Relaxed structures from a DFT study of an adlayer of atomic Si on Ru(10-15)

They can include metastable forms and reference structures, such as a clean host or a free molecule. Learned potentials proposed many of the starting structures, and made any amorphous part.

A slab (Ru80Si24), relaxed in rev-vdW-DF2 with the first 40 atoms held:
104
Lattice="12.5651 0 0 -1.1695 10.7792 0 0 0 25" pbc="T T F"
Ru 6.883 0.747 6
Ru 6.591 3.442 6
Ru 6.299 6.136 6
Ru 6.006 8.831 6
Ru 0.308 0.034 6.134
Ru 0.016 2.728 6.134
Ru -0.276 5.423 6.134
Ru -0.569 8.118 6.134
Ru 4.544 1.856 6.803
Ru 4.252 4.551 6.803
Ru 3.96 7.246 6.803
Ru 3.667 9.941 6.803
Ru 10.535 1.143 6.937
Ru 10.242 3.838 6.937
Ru 9.95 6.533 6.937
Ru 9.657 9.227 6.937
Ru 2.498 0.271 7.607
Ru 2.205 2.966 7.607
Ru 1.913 5.661 7.607
Ru 1.621 8.355 7.607
Ru 8.196 2.252 7.741
Ru 7.903 4.947 7.741
Ru 7.611 7.642 7.741
Ru 7.318 10.337 7.741
Ru 0.159 1.381 8.411
Ru -0.134 4.075 8.411
Ru -0.426 6.77 8.411
Ru -0.718 9.465 8.411
Ru 6.149 0.667 8.544
Ru 5.857 3.362 8.544
Ru 5.564 6.057 8.544
Ru 5.272 8.752 8.544
Ru 10.385 2.49 9.214
Ru 10.092 5.185 9.214
Ru 9.8 7.88 9.214
Ru 9.508 10.574 9.214
Ru 3.81 1.777 9.348
Ru 3.518 4.471 9.348
Ru 3.225 7.166 9.348
Ru 2.933 9.861 9.348
Ru 8.289 0.901 10.002
Ru 8.009 3.599 10.002
Ru 7.72 6.296 9.996
Ru 7.431 8.975 9.995
Ru 1.761 0.189 10.139
Ru 1.472 2.885 10.126
Ru 1.182 5.583 10.142
Ru 0.882 8.278 10.135
Ru 5.987 2.014 10.843
Ru 5.693 4.715 10.841
Ru 5.411 7.409 10.812
Ru 5.119 10.105 10.84
Ru 11.97 1.302 10.96
Ru 11.685 3.988 10.965
Ru 11.386 6.685 10.998
Ru 11.102 9.35 10.977
Ru 3.921 0.427 11.563
Ru 3.644 3.134 11.568
Ru 3.368 5.807 11.567
Ru 3.056 8.519 11.556
Ru 8.724 10.483 11.646
Ru 9.613 2.394 11.665
Ru 9.326 5.109 11.674
Ru 9.046 7.789 11.705
Ru 1.591 1.543 12.439
Ru 1.327 4.213 12.433
Ru 1.033 6.931 12.447
Ru 0.736 9.627 12.453
Ru 7.579 0.829 12.687
Ru 7.309 3.535 12.668
Ru 7.007 6.246 12.665
Ru 6.74 8.923 12.691
Ru 10.925 10.718 13.215
Ru 11.825 2.603 13.314
Ru 5.159 1.931 13.401
Ru 11.543 5.283 13.351
Ru 4.588 7.342 13.376
Ru 4.301 10.036 13.4
Ru 4.877 4.633 13.485
Ru 11.241 8.029 13.466
Si 9.555 3.719 13.649
Si 9.927 1.033 13.685
Si 9.367 6.415 13.735
Si 9.039 9.208 13.726
Si 2.366 8.471 13.941
Si 3.306 0.401 13.973
Si 3.004 3.019 13.952
Si 2.676 5.739 13.952
Si 7.067 2.275 14.713
Si 6.98 4.914 14.695
Si 0.648 4.082 14.839
Si 0.377 6.606 14.775
Si 6.564 7.561 14.757
Si 0.041 9.869 14.783
Si 6.263 10.049 14.773
Si 0.738 1.461 14.916
Si 10.657 4.452 15.621
Si 4.557 6.05 15.601
Si 4.135 8.649 15.598
Si 9.638 8.056 15.703
Si 8.761 1.01 15.834
Si 11.095 2.103 15.811
Si 8.735 5.846 16.124
Si -0.597 8.156 16.258

A slab (Ru80Si28), relaxed in rev-vdW-DF2 with the first 40 atoms held:
108
Lattice="12.5651 0 0 -1.1695 10.7792 0 0 0 25" pbc="T T F"
Ru 6.883 0.747 6
Ru 6.591 3.442 6
Ru 6.299 6.136 6
Ru 6.006 8.831 6
Ru 0.308 0.034 6.134
Ru 0.016 2.728 6.134
Ru -0.276 5.423 6.134
Ru -0.569 8.118 6.134
Ru 4.544 1.856 6.803
Ru 4.252 4.551 6.803
Ru 3.96 7.246 6.803
Ru 3.667 9.941 6.803
Ru 10.535 1.143 6.937
Ru 10.242 3.838 6.937
Ru 9.95 6.533 6.937
Ru 9.657 9.227 6.937
Ru 2.498 0.271 7.607
Ru 2.205 2.966 7.607
Ru 1.913 5.661 7.607
Ru 1.621 8.355 7.607
Ru 8.196 2.252 7.741
Ru 7.903 4.947 7.741
Ru 7.611 7.642 7.741
Ru 7.318 10.337 7.741
Ru 0.159 1.381 8.411
Ru -0.134 4.075 8.411
Ru -0.426 6.77 8.411
Ru -0.718 9.465 8.411
Ru 6.149 0.667 8.544
Ru 5.857 3.362 8.544
Ru 5.564 6.057 8.544
Ru 5.272 8.752 8.544
Ru 10.385 2.49 9.214
Ru 10.092 5.185 9.214
Ru 9.8 7.88 9.214
Ru 9.508 10.574 9.214
Ru 3.81 1.777 9.348
Ru 3.518 4.471 9.348
Ru 3.225 7.166 9.348
Ru 2.933 9.861 9.348
Ru 8.304 0.899 9.989
Ru 8.003 3.598 9.991
Ru 7.718 6.282 9.994
Ru 7.422 8.989 9.989
Ru 1.471 2.886 10.144
Ru 1.179 5.586 10.138
Ru 1.761 0.191 10.151
Ru 0.884 8.278 10.15
Ru 5.976 2.01 10.844
Ru 5.692 4.702 10.835
Ru 5.399 7.401 10.846
Ru 5.104 10.096 10.825
Ru 11.673 4.017 10.945
Ru 11.391 6.67 10.943
Ru 11.962 1.274 10.972
Ru 11.082 9.419 10.964
Ru 3.958 0.436 11.561
Ru 3.662 3.113 11.568
Ru 3.383 5.825 11.561
Ru 9.019 7.799 11.637
Ru 3.077 8.507 11.564
Ru 9.596 2.414 11.65
Ru 9.31 5.085 11.668
Ru 8.734 10.497 11.674
Ru 1.593 1.54 12.482
Ru 1.288 4.247 12.468
Ru 1.01 6.922 12.47
Ru 0.704 9.627 12.516
Ru 6.718 8.901 12.648
Ru 7.597 0.815 12.658
Ru 7.312 3.496 12.679
Ru 7.025 6.218 12.712
Ru 11.765 2.69 13.214
Ru 11.202 8.022 13.172
Ru 11.479 5.367 13.366
Ru 4.911 4.615 13.468
Ru 4.319 10.001 13.462
Ru 10.817 10.731 13.536
Si 9.261 6.478 13.641
Ru 4.642 7.31 13.62
Si 9.868 1.158 13.719
Ru 5.182 1.908 13.664
Si 9.027 9.086 13.69
Si 9.621 3.766 13.753
Si 3.266 0.308 13.878
Si 2.968 3.093 13.885
Si 2.698 5.696 13.87
Si 2.396 8.473 13.881
Si 7.341 2.113 14.732
Si 7.158 4.851 14.711
Si 6.596 10.237 14.676
Si 0.737 1.704 14.778
Si 0.452 4.169 14.823
Si 6.783 7.556 14.775
Si -0.143 9.294 14.792
Si 0.147 6.846 14.939
Si 5.612 0.437 15.68
Si 5.212 3.417 15.68
Si 5.024 5.882 15.677
Si 4.645 8.777 15.657
Si 10.492 6.377 15.757
Si 9.105 10.548 15.83
Si 3.459 1.685 15.89
Si 2.818 7.081 15.875
Si 8.79 8.097 15.963
Si 9.305 2.077 16.064
Si 9.121 4.458 16.06
Si 0.085 0.044 16.326

A slab (Ru80Si28), relaxed in rev-vdW-DF2 with the first 40 atoms held:
108
Lattice="12.5651 0 0 -1.1695 10.7792 0 0 0 25" pbc="T T F"
Ru 6.883 0.747 6
Ru 6.591 3.442 6
Ru 6.299 6.136 6
Ru 6.006 8.831 6
Ru 0.308 0.034 6.134
Ru 0.016 2.728 6.134
Ru -0.276 5.423 6.134
Ru -0.569 8.118 6.134
Ru 4.544 1.856 6.803
Ru 4.252 4.551 6.803
Ru 3.96 7.246 6.803
Ru 3.667 9.941 6.803
Ru 10.535 1.143 6.937
Ru 10.242 3.838 6.937
Ru 9.95 6.533 6.937
Ru 9.657 9.227 6.937
Ru 2.498 0.271 7.607
Ru 2.205 2.966 7.607
Ru 1.913 5.661 7.607
Ru 1.621 8.355 7.607
Ru 8.196 2.252 7.741
Ru 7.903 4.947 7.741
Ru 7.611 7.642 7.741
Ru 7.318 10.337 7.741
Ru 0.159 1.381 8.411
Ru -0.134 4.075 8.411
Ru -0.426 6.77 8.411
Ru -0.718 9.465 8.411
Ru 6.149 0.667 8.544
Ru 5.857 3.362 8.544
Ru 5.564 6.057 8.544
Ru 5.272 8.752 8.544
Ru 10.385 2.49 9.214
Ru 10.092 5.185 9.214
Ru 9.8 7.88 9.214
Ru 9.508 10.574 9.214
Ru 3.81 1.777 9.348
Ru 3.518 4.471 9.348
Ru 3.225 7.166 9.348
Ru 2.933 9.861 9.348
Ru 8.312 0.9 9.987
Ru 8.015 3.594 9.991
Ru 7.723 6.291 9.991
Ru 7.433 8.991 9.986
Ru 1.483 2.884 10.142
Ru 1.188 5.585 10.137
Ru 1.763 0.186 10.153
Ru 0.895 8.275 10.155
Ru 5.981 2.017 10.825
Ru 5.679 4.706 10.837
Ru 5.398 7.395 10.824
Ru 5.098 10.097 10.816
Ru 11.965 1.314 10.967
Ru 11.683 3.982 10.957
Ru 11.388 6.704 10.956
Ru 11.092 9.373 10.967
Ru 3.959 0.415 11.565
Ru 3.68 3.127 11.572
Ru 9.322 5.098 11.647
Ru 3.385 5.814 11.577
Ru 3.092 8.526 11.567
Ru 9.595 2.395 11.681
Ru 9.004 7.801 11.678
Ru 8.744 10.495 11.675
Ru 1.306 4.231 12.438
Ru 1.591 1.545 12.472
Ru 1.017 6.921 12.487
Ru 0.705 9.608 12.499
Ru 7.571 0.841 12.595
Ru 6.698 8.884 12.6
Ru 7.31 3.518 12.671
Ru 7.016 6.211 12.665
Ru 11.551 5.354 13.195
Ru 10.957 10.747 13.325
Ru 11.783 2.698 13.374
Ru 11.161 7.98 13.35
Ru 5.186 1.929 13.452
Ru 4.606 7.304 13.45
Ru 4.246 10.001 13.617
Si 9.977 1.052 13.725
Si 9.594 3.817 13.674
Si 9.294 6.402 13.674
Si 9.076 9.214 13.722
Si 3.213 0.328 13.862
Si 2.956 3.038 13.927
Ru 4.788 4.609 13.864
Si 2.64 5.722 13.926
Si 2.343 8.431 13.877
Si 6.462 10.249 14.514
Si 7.316 2.205 14.667
Si 7.107 4.86 14.7
Si 6.736 7.496 14.663
Si -0.105 9.367 14.843
Si 0.926 1.762 14.857
Si 0.51 4.256 14.891
Si 0.171 6.783 14.929
Si 5.328 3.111 15.726
Si 5.003 6.175 15.731
Si 4.233 1.017 15.841
Si 10.893 3.292 15.792
Si 10.424 7.221 15.795
Si 12.178 0.1 15.922
Si 9.222 1.476 15.925
Si 9.229 5.088 15.905
Si 3.499 7.993 15.855
Si 8.413 8.639 15.922
Si 4.607 10.046 16.144
Si 6.977 10.317 16.881

A slab (Ru80Si28), relaxed in rev-vdW-DF2 with the first 40 atoms held:
108
Lattice="12.5651 0 0 -1.1695 10.7792 0 0 0 25" pbc="T T F"
Ru 6.883 0.747 6
Ru 6.591 3.442 6
Ru 6.299 6.136 6
Ru 6.006 8.831 6
Ru 0.308 0.034 6.134
Ru 0.016 2.728 6.134
Ru -0.276 5.423 6.134
Ru -0.569 8.118 6.134
Ru 4.544 1.856 6.803
Ru 4.252 4.551 6.803
Ru 3.96 7.246 6.803
Ru 3.667 9.941 6.803
Ru 10.535 1.143 6.937
Ru 10.242 3.838 6.937
Ru 9.95 6.533 6.937
Ru 9.657 9.227 6.937
Ru 2.498 0.271 7.607
Ru 2.205 2.966 7.607
Ru 1.913 5.661 7.607
Ru 1.621 8.355 7.607
Ru 8.196 2.252 7.741
Ru 7.903 4.947 7.741
Ru 7.611 7.642 7.741
Ru 7.318 10.337 7.741
Ru 0.159 1.381 8.411
Ru -0.134 4.075 8.411
Ru -0.426 6.77 8.411
Ru -0.718 9.465 8.411
Ru 6.149 0.667 8.544
Ru 5.857 3.362 8.544
Ru 5.564 6.057 8.544
Ru 5.272 8.752 8.544
Ru 10.385 2.49 9.214
Ru 10.092 5.185 9.214
Ru 9.8 7.88 9.214
Ru 9.508 10.574 9.214
Ru 3.81 1.777 9.348
Ru 3.518 4.471 9.348
Ru 3.225 7.166 9.348
Ru 2.933 9.861 9.348
Ru 8.3 0.897 9.989
Ru 8.001 3.6 9.993
Ru 7.721 6.29 9.983
Ru 7.416 8.987 9.986
Ru 1.773 0.199 10.162
Ru 1.481 2.886 10.158
Ru 1.175 5.585 10.152
Ru 0.879 8.268 10.154
Ru 5.979 2.011 10.844
Ru 5.699 4.702 10.841
Ru 5.407 7.402 10.821
Ru 5.099 10.089 10.819
Ru 11.982 1.275 10.957
Ru 11.684 4.021 10.963
Ru 11.372 6.671 10.968
Ru 11.083 9.399 10.969
Ru 3.96 0.439 11.59
Ru 9.606 2.409 11.624
Ru 3.679 3.119 11.586
Ru 9.329 5.095 11.641
Ru 3.374 5.827 11.559
Ru 9.019 7.811 11.646
Ru 3.067 8.513 11.554
Ru 8.725 10.485 11.652
Ru 1.624 1.533 12.541
Ru 1.298 4.245 12.52
Ru 0.97 6.91 12.481
Ru 0.726 9.632 12.496
Ru 7.584 0.811 12.638
Ru 7.338 3.508 12.708
Ru 7.036 6.21 12.665
Ru 6.695 8.893 12.652
Ru 11.784 2.653 13.191
Ru 11.176 8.027 13.317
Ru 4.649 7.324 13.407
Ru 10.831 10.761 13.405
Ru 4.941 4.643 13.524
Ru 11.459 5.301 13.487
Ru 4.292 9.989 13.503
Si 9.848 1.117 13.649
Ru 5.225 1.944 13.568
Si 9.293 6.473 13.63
Si 9.607 3.712 13.675
Si 8.99 9.164 13.704
Si 2.361 8.444 13.834
Si 2.966 3.107 13.916
Si 2.716 5.721 13.877
Si 3.311 0.353 13.969
Si 7.431 2.04 14.738
Si 7.374 4.938 14.716
Si 6.683 7.44 14.749
Si 6.336 10.25 14.703
Si 0.687 1.572 14.816
Si -0.162 9.48 14.752
Si 0.429 4.068 14.889
Si 0.051 6.871 14.964
Si 5.65 3.502 15.598
Si 4.785 6.057 15.587
Si 10.205 7.388 15.723
Si 10.97 0.22 15.776
Si 9.609 2.309 15.844
Si 9.649 4.971 15.806
Si 3.812 9.142 15.777
Si 3.791 2.197 15.907
Si 2.433 7.045 15.915
Si 8.172 9.087 15.959
Si 3.244 -0.001 16.418
Si 0.841 0.051 16.693

A slab (Ru80Si28), relaxed in rev-vdW-DF2 with the first 40 atoms held:
108
Lattice="12.5651 0 0 -1.1695 10.7792 0 0 0 25" pbc="T T F"
Ru 6.883 0.747 6
Ru 6.591 3.442 6
Ru 6.299 6.136 6
Ru 6.006 8.831 6
Ru 0.308 0.034 6.134
Ru 0.016 2.728 6.134
Ru -0.276 5.423 6.134
Ru -0.569 8.118 6.134
Ru 4.544 1.856 6.803
Ru 4.252 4.551 6.803
Ru 3.96 7.246 6.803
Ru 3.667 9.941 6.803
Ru 10.535 1.143 6.937
Ru 10.242 3.838 6.937
Ru 9.95 6.533 6.937
Ru 9.657 9.227 6.937
Ru 2.498 0.271 7.607
Ru 2.205 2.966 7.607
Ru 1.913 5.661 7.607
Ru 1.621 8.355 7.607
Ru 8.196 2.252 7.741
Ru 7.903 4.947 7.741
Ru 7.611 7.642 7.741
Ru 7.318 10.337 7.741
Ru 0.159 1.381 8.411
Ru -0.134 4.075 8.411
Ru -0.426 6.77 8.411
Ru -0.718 9.465 8.411
Ru 6.149 0.667 8.544
Ru 5.857 3.362 8.544
Ru 5.564 6.057 8.544
Ru 5.272 8.752 8.544
Ru 10.385 2.49 9.214
Ru 10.092 5.185 9.214
Ru 9.8 7.88 9.214
Ru 9.508 10.574 9.214
Ru 3.81 1.777 9.348
Ru 3.518 4.471 9.348
Ru 3.225 7.166 9.348
Ru 2.933 9.861 9.348
Ru 8.305 0.9 9.995
Ru 8.008 3.594 9.989
Ru 7.719 6.296 9.991
Ru 7.429 8.983 9.992
Ru 1.758 0.199 10.13
Ru 1.472 2.875 10.146
Ru 1.181 5.588 10.127
Ru 0.88 8.268 10.121
Ru 5.979 2.016 10.834
Ru 5.692 4.702 10.833
Ru 5.39 7.402 10.832
Ru 5.102 10.092 10.83
Ru 11.966 1.276 10.995
Ru 11.671 3.991 10.95
Ru 11.384 6.695 10.976
Ru 11.068 9.394 10.976
Ru 3.952 0.438 11.569
Ru 9.602 2.421 11.647
Ru 3.658 3.11 11.58
Ru 9.295 5.096 11.65
Ru 3.381 5.825 11.55
Ru 3.067 8.514 11.558
Ru 9.047 7.778 11.653
Ru 8.744 10.492 11.659
Ru 1.304 4.236 12.436
Ru 1.009 6.936 12.448
Ru 0.698 9.622 12.396
Ru 1.621 1.532 12.515
Ru 7.326 3.516 12.645
Ru 7.005 6.226 12.642
Ru 7.602 0.82 12.666
Ru 6.712 8.888 12.662
Ru 11.446 5.324 13.242
Ru 11.756 2.684 13.287
Ru 11.227 8.003 13.432
Ru 4.938 4.61 13.459
Ru 4.315 10.02 13.469
Ru 4.582 7.315 13.632
Si 9.008 9.088 13.649
Ru 10.798 10.733 13.608
Si 9.851 1.155 13.688
Ru 5.222 1.944 13.712
Si 9.598 3.814 13.821
Si 2.711 5.679 13.831
Si 9.313 6.414 13.767
Si 3.297 0.371 13.924
Si 2.383 8.509 13.873
Si 2.958 3.104 13.955
Si 7.489 2.175 14.726
Si 0.458 4.172 14.727
Si 7.281 4.917 14.666
Si 0.076 9.557 14.693
Si 6.71 10.21 14.672
Si 0.731 1.573 14.794
Si 0.25 6.655 14.808
Si 6.716 7.535 14.802
Si 4.928 5.857 15.649
Si 5.881 0.407 15.668
Si 5.491 3.473 15.674
Si 8.998 7.781 15.733
Si 4.632 8.758 15.655
Si 9.031 10.497 15.742
Si 9.642 2.388 15.86
Si 2.775 7.094 15.885
Si 3.865 1.666 16.002
Si 11.383 7.993 16.172
Si 1.788 2.955 16.415
Si 11.385 10.52 16.516

A slab (Ru80Si28), relaxed in rev-vdW-DF2 with the first 40 atoms held:
108
Lattice="12.5651 0 0 -1.1695 10.7792 0 0 0 25" pbc="T T F"
Ru 6.883 0.747 6
Ru 6.591 3.442 6
Ru 6.299 6.136 6
Ru 6.006 8.831 6
Ru 0.308 0.034 6.134
Ru 0.016 2.728 6.134
Ru -0.276 5.423 6.134
Ru -0.569 8.118 6.134
Ru 4.544 1.856 6.803
Ru 4.252 4.551 6.803
Ru 3.96 7.246 6.803
Ru 3.667 9.941 6.803
Ru 10.535 1.143 6.937
Ru 10.242 3.838 6.937
Ru 9.95 6.533 6.937
Ru 9.657 9.227 6.937
Ru 2.498 0.271 7.607
Ru 2.205 2.966 7.607
Ru 1.913 5.661 7.607
Ru 1.621 8.355 7.607
Ru 8.196 2.252 7.741
Ru 7.903 4.947 7.741
Ru 7.611 7.642 7.741
Ru 7.318 10.337 7.741
Ru 0.159 1.381 8.411
Ru -0.134 4.075 8.411
Ru -0.426 6.77 8.411
Ru -0.718 9.465 8.411
Ru 6.149 0.667 8.544
Ru 5.857 3.362 8.544
Ru 5.564 6.057 8.544
Ru 5.272 8.752 8.544
Ru 10.385 2.49 9.214
Ru 10.092 5.185 9.214
Ru 9.8 7.88 9.214
Ru 9.508 10.574 9.214
Ru 3.81 1.777 9.348
Ru 3.518 4.471 9.348
Ru 3.225 7.166 9.348
Ru 2.933 9.861 9.348
Ru 8.294 0.896 9.989
Ru 8.01 3.607 9.986
Ru 7.714 6.283 9.986
Ru 7.42 8.985 9.993
Ru 1.761 0.188 10.137
Ru 1.47 2.89 10.144
Ru 0.891 8.276 10.15
Ru 1.168 5.582 10.151
Ru 5.985 2.013 10.831
Ru 5.678 4.703 10.835
Ru 5.4 7.395 10.835
Ru 5.103 10.09 10.844
Ru 11.1 9.382 10.945
Ru 11.963 1.325 10.964
Ru 11.659 3.995 10.998
Ru 11.379 6.679 10.982
Ru 3.959 0.428 11.565
Ru 9.598 2.401 11.628
Ru 3.662 3.127 11.56
Ru 3.356 5.809 11.565
Ru 3.084 8.514 11.568
Ru 8.732 10.493 11.635
Ru 9.338 5.124 11.666
Ru 9.006 7.782 11.65
Ru 1.571 1.53 12.469
Ru 1.3 4.228 12.477
Ru 0.995 6.928 12.499
Ru 0.725 9.631 12.471
Ru 7.007 6.181 12.647
Ru 7.6 0.823 12.679
Ru 7.3 3.514 12.664
Ru 6.733 8.902 12.707
Ru 10.94 10.726 13.214
Ru 11.162 8.093 13.263
Ru 5.229 1.921 13.449
Ru 11.693 2.581 13.435
Ru 4.624 7.306 13.471
Si 9.567 3.774 13.626
Ru 4.885 4.595 13.64
Ru 11.457 5.373 13.559
Si 8.962 9.195 13.636
Ru 4.361 10.013 13.624
Si 9.883 1 13.667
Si 9.307 6.53 13.732
Si 3.277 0.393 13.884
Si 2.987 2.978 13.872
Si 2.68 5.768 13.888
Si 2.42 8.403 13.889
Si 7.625 2.214 14.714
Si 6.901 7.495 14.688
Si 0.759 1.382 14.843
Si 0.557 3.938 14.79
Si 7.04 4.819 14.769
Si 0.179 7.147 14.781
Si 6.505 10.223 14.791
Si -0.184 9.602 14.957
Si 5.614 0.733 15.643
Si 5.355 3.159 15.659
Si 4.935 6.111 15.651
Si 4.763 8.571 15.671
Si 10.182 8.998 15.73
Si 9.994 2.467 15.761
Si 9.93 5.035 15.768
Si 3.188 4.394 15.899
Si 2.626 9.826 15.885
Si 8.56 10.773 15.932
Si 8.757 7.098 16.17
Si -0.341 5.46 16.344

A slab (Ru80Si28), relaxed in rev-vdW-DF2 with the first 40 atoms held:
108
Lattice="12.5651 0 0 -1.1695 10.7792 0 0 0 25" pbc="T T F"
Ru 6.883 0.747 6
Ru 6.591 3.442 6
Ru 6.299 6.136 6
Ru 6.006 8.831 6
Ru 0.308 0.034 6.134
Ru 0.016 2.728 6.134
Ru -0.276 5.423 6.134
Ru -0.569 8.118 6.134
Ru 4.544 1.856 6.803
Ru 4.252 4.551 6.803
Ru 3.96 7.246 6.803
Ru 3.667 9.941 6.803
Ru 10.535 1.143 6.937
Ru 10.242 3.838 6.937
Ru 9.95 6.533 6.937
Ru 9.657 9.227 6.937
Ru 2.498 0.271 7.607
Ru 2.205 2.966 7.607
Ru 1.913 5.661 7.607
Ru 1.621 8.355 7.607
Ru 8.196 2.252 7.741
Ru 7.903 4.947 7.741
Ru 7.611 7.642 7.741
Ru 7.318 10.337 7.741
Ru 0.159 1.381 8.411
Ru -0.134 4.075 8.411
Ru -0.426 6.77 8.411
Ru -0.718 9.465 8.411
Ru 6.149 0.667 8.544
Ru 5.857 3.362 8.544
Ru 5.564 6.057 8.544
Ru 5.272 8.752 8.544
Ru 10.385 2.49 9.214
Ru 10.092 5.185 9.214
Ru 9.8 7.88 9.214
Ru 9.508 10.574 9.214
Ru 3.81 1.777 9.348
Ru 3.518 4.471 9.348
Ru 3.225 7.166 9.348
Ru 2.933 9.861 9.348
Ru 8.291 0.894 9.995
Ru 8.012 3.61 9.986
Ru 7.718 6.285 9.995
Ru 7.43 8.983 9.988
Ru 1.751 0.198 10.121
Ru 1.473 2.891 10.142
Ru 0.888 8.263 10.143
Ru 1.181 5.588 10.152
Ru 5.991 2.01 10.825
Ru 5.683 4.71 10.849
Ru 5.114 10.094 10.822
Ru 11.966 1.293 10.948
Ru 5.405 7.389 10.856
Ru 11.669 4.017 10.968
Ru 11.384 6.687 11.003
Ru 11.084 9.38 10.967
Ru 3.929 0.437 11.537
Ru 3.666 3.12 11.549
Ru 9.598 2.406 11.629
Ru 3.379 5.824 11.574
Ru 3.082 8.498 11.56
Ru 9.329 5.111 11.687
Ru 9.027 7.778 11.665
Ru 8.729 10.504 11.665
Ru 1.585 1.522 12.447
Ru 0.735 9.64 12.415
Ru 1.283 4.233 12.47
Ru 1.022 6.922 12.534
Ru 7.308 3.507 12.63
Ru 7.583 0.818 12.688
Ru 7.027 6.169 12.713
Ru 6.741 8.91 12.672
Ru 11.751 2.636 13.197
Ru 12.097 0.009 13.351
Ru 11.201 8.059 13.377
Ru 4.311 10.036 13.386
Ru 5.211 1.897 13.455
Ru 4.819 4.584 13.545
Ru 11.478 5.315 13.504
Si 8.997 9.192 13.631
Si 9.87 1.116 13.707
Si 9.6 3.71 13.702
Si 9.309 6.498 13.747
Ru 4.603 7.323 13.652
Si 2.932 2.982 13.821
Si 3.311 0.358 13.915
Si 2.678 5.792 13.914
Si 2.387 8.491 13.9
Si 7.188 2.314 14.735
Si 6.837 7.565 14.692
Si -0.023 9.574 14.716
Si 6.276 10.091 14.745
Si 0.56 3.863 14.79
Si 6.927 4.733 14.755
Si 0.196 7.027 14.869
Si 0.607 1.435 15.015
Si 5.014 5.992 15.648
Si 4.152 8.862 15.61
Si 9.809 4.963 15.711
Si 10.178 8.71 15.658
Si 11.167 0.292 15.82
Si 4.442 2.333 15.773
Si 3.224 4.423 15.9
Si 8.767 0.922 15.955
Si 2.609 0.481 16.177
Si 8.609 6.999 16.241
Si -0.48 5.304 16.336
Si 1.67 8.748 16.389

A slab (Ru80Si28), relaxed in rev-vdW-DF2 with the first 40 atoms held:
108
Lattice="12.5651 0 0 -1.1695 10.7792 0 0 0 25" pbc="T T F"
Ru 6.883 0.747 6
Ru 6.591 3.442 6
Ru 6.299 6.136 6
Ru 6.006 8.831 6
Ru 0.308 0.034 6.134
Ru 0.016 2.728 6.134
Ru -0.276 5.423 6.134
Ru -0.569 8.118 6.134
Ru 4.544 1.856 6.803
Ru 4.252 4.551 6.803
Ru 3.96 7.246 6.803
Ru 3.667 9.941 6.803
Ru 10.535 1.143 6.937
Ru 10.242 3.838 6.937
Ru 9.95 6.533 6.937
Ru 9.657 9.227 6.937
Ru 2.498 0.271 7.607
Ru 2.205 2.966 7.607
Ru 1.913 5.661 7.607
Ru 1.621 8.355 7.607
Ru 8.196 2.252 7.741
Ru 7.903 4.947 7.741
Ru 7.611 7.642 7.741
Ru 7.318 10.337 7.741
Ru 0.159 1.381 8.411
Ru -0.134 4.075 8.411
Ru -0.426 6.77 8.411
Ru -0.718 9.465 8.411
Ru 6.149 0.667 8.544
Ru 5.857 3.362 8.544
Ru 5.564 6.057 8.544
Ru 5.272 8.752 8.544
Ru 10.385 2.49 9.214
Ru 10.092 5.185 9.214
Ru 9.8 7.88 9.214
Ru 9.508 10.574 9.214
Ru 3.81 1.777 9.348
Ru 3.518 4.471 9.348
Ru 3.225 7.166 9.348
Ru 2.933 9.861 9.348
Ru 8.31 0.891 9.982
Ru 8.015 3.6 9.994
Ru 7.722 6.289 10
Ru 7.433 8.987 9.996
Ru 1.759 0.198 10.14
Ru 1.48 2.889 10.144
Ru 1.184 5.575 10.141
Ru 0.891 8.275 10.131
Ru 5.985 2.021 10.824
Ru 5.688 4.712 10.842
Ru 5.392 7.392 10.841
Ru 5.095 10.096 10.811
Ru 11.972 1.287 10.944
Ru 11.685 4.006 10.946
Ru 11.377 6.684 10.953
Ru 11.082 9.373 10.959
Ru 3.952 0.431 11.563
Ru 3.682 3.127 11.568
Ru 3.386 5.823 11.583
Ru 3.091 8.513 11.564
Ru 9.584 2.388 11.659
Ru 9.329 5.087 11.667
Ru 9.009 7.802 11.676
Ru 8.74 10.489 11.694
Ru 1.024 6.918 12.441
Ru 0.696 9.608 12.444
Ru 1.594 1.558 12.522
Ru 1.309 4.241 12.483
Ru 7.574 0.831 12.561
Ru 6.688 8.919 12.63
Ru 7.321 3.514 12.667
Ru 7 6.219 12.713
Ru 11.75 2.635 13.178
Ru 11.52 5.304 13.298
Ru 11.197 8.002 13.29
Ru 10.946 10.725 13.3
Ru 5.26 1.936 13.419
Ru 4.613 7.328 13.523
Ru 4.244 10.036 13.539
Si 9.247 6.429 13.663
Si 9.084 9.182 13.747
Si 9.986 1.061 13.804
Si 9.577 3.709 13.752
Ru 4.904 4.598 13.762
Si 3.15 0.325 13.853
Si 2.962 3.038 13.896
Si 2.644 5.754 13.943
Si 2.358 8.461 13.86
Si 7.557 2.096 14.65
Si 6.404 10.23 14.631
Si 6.825 7.615 14.72
Si 0.675 1.655 14.834
Si 7.122 4.862 14.8
Si 0.159 6.85 14.785
Si -0.054 9.383 14.81
Si 0.281 4.086 14.945
Si 4.468 0.776 15.642
Si 5.585 2.988 15.662
Si 10.565 4.663 15.722
Si 5.111 6.154 15.675
Si 10.313 7.085 15.676
Si 3.233 7.665 15.91
Si 9.109 0.669 16.041
Si 3.503 4.125 15.985
Si 10.938 10.7 15.951
Si 8.546 8.776 16.051
Si 4.57 9.638 16.063
Si 1.699 5.779 16.375
